Relaxed structures: Al0.125Ga0.875As/Al0.5625Ga0.4375As0.9375Sb0.0625 on GaAs(001)

Each layer is strained to the substrate's lattice, and an alloy is one quasirandom cell.

A superlattice of the two layers (Al18As47Ga30Sb), relaxed in r2SCAN:
96
Lattice="7.9917 0 0 0 7.9917 0 0 0 34.1357" pbc="T T T"
Ga -0.001 3.998 0.676
Ga 3.995 3.997 0.679
Ga 3.997 7.99 0.689
Al 7.988 7.99 0.683
As 1.995 0 2.098
As 5.996 0 2.103
As 1.997 3.995 2.097
As 5.994 3.994 2.098
Ga 1.999 1.998 3.518
Al 5.992 1.997 3.516
Ga 1.999 5.993 3.515
Ga 5.993 5.992 3.516
As 3.997 1.999 4.932
As 7.989 1.998 4.931
As 0.001 5.993 4.932
As 3.995 5.992 4.932
Ga 0.002 0 6.349
Ga 3.994 0 6.349
Ga 0.002 3.995 6.349
Ga 3.994 3.995 6.349
As 5.994 0 7.765
As 1.999 3.996 7.764
As 5.993 3.995 7.763
As 1.998 7.991 7.766
Ga 1.998 1.999 9.18
Ga 5.994 1.999 9.181
Ga 1.998 5.992 9.179
Ga 5.994 5.992 9.18
As 0 1.996 10.598
As 3.995 1.998 10.597
As 0.002 5.995 10.597
As 3.994 5.993 10.596
Ga 0 3.997 12.011
Ga 3.995 3.997 12.013
Al 0 7.99 12.012
Ga 3.994 7.99 12.013
As 1.996 0 13.43
As 5.994 0.001 13.424
As 1.999 3.996 13.432
As 5.993 3.993 13.43
Al 5.994 1.993 14.844
Ga 1.999 5.995 14.85
Ga 5.992 5.996 14.84
Ga 2 1.997 14.852
As 4.002 1.994 16.264
As 7.986 1.993 16.265
As 4 5.996 16.264
As 7.987 5.997 16.265
Ga 4.002 3.996 17.676
Al 7.981 3.996 17.67
Ga 3.995 7.99 17.691
Al 7.99 7.989 17.685
As 1.994 0 19.109
As 5.997 0 19.116
As 1.994 3.99 19.065
As 5.994 3.996 19.111
Al 2.003 2.018 20.505
Al 5.989 1.998 20.536
Ga 2.002 5.969 20.498
Al 5.989 5.994 20.532
As 0.018 2.025 21.935
As 3.978 2.022 21.942
As 0.017 5.969 21.935
As 3.978 5.971 21.941
Al 0.1 7.991 23.301
Ga 3.909 7.99 23.323
Al 0.006 3.998 23.404
Al 3.99 3.997 23.406
As 1.993 0 24.829
Sb 5.998 0.006 24.831
As 1.998 3.996 24.831
As 5.993 3.995 24.83
Ga 2.001 2.002 26.262
Ga 5.993 5.91 26.341
Ga 2 5.99 26.262
Al 5.996 2.103 26.356
As 0.025 2.015 27.727
As 3.975 2.018 27.726
As 0.021 5.976 27.723
As 3.976 5.974 27.723
Al 0.003 7.989 29.122
Ga 3.992 7.99 29.126
Al 0.023 3.998 29.156
Ga 3.964 3.998 29.164
As 5.997 0 30.546
As 5.993 3.995 30.55
As 1.995 0.001 30.554
As 1.991 3.993 30.599
Al 2 1.988 31.994
Al 5.991 1.998 31.971
Ga 2 6.002 31.99
Al 5.991 5.993 31.967
As 4.001 1.993 33.399
As 7.986 1.99 33.396
As 4.002 5.998 33.398
As 7.984 6 33.395
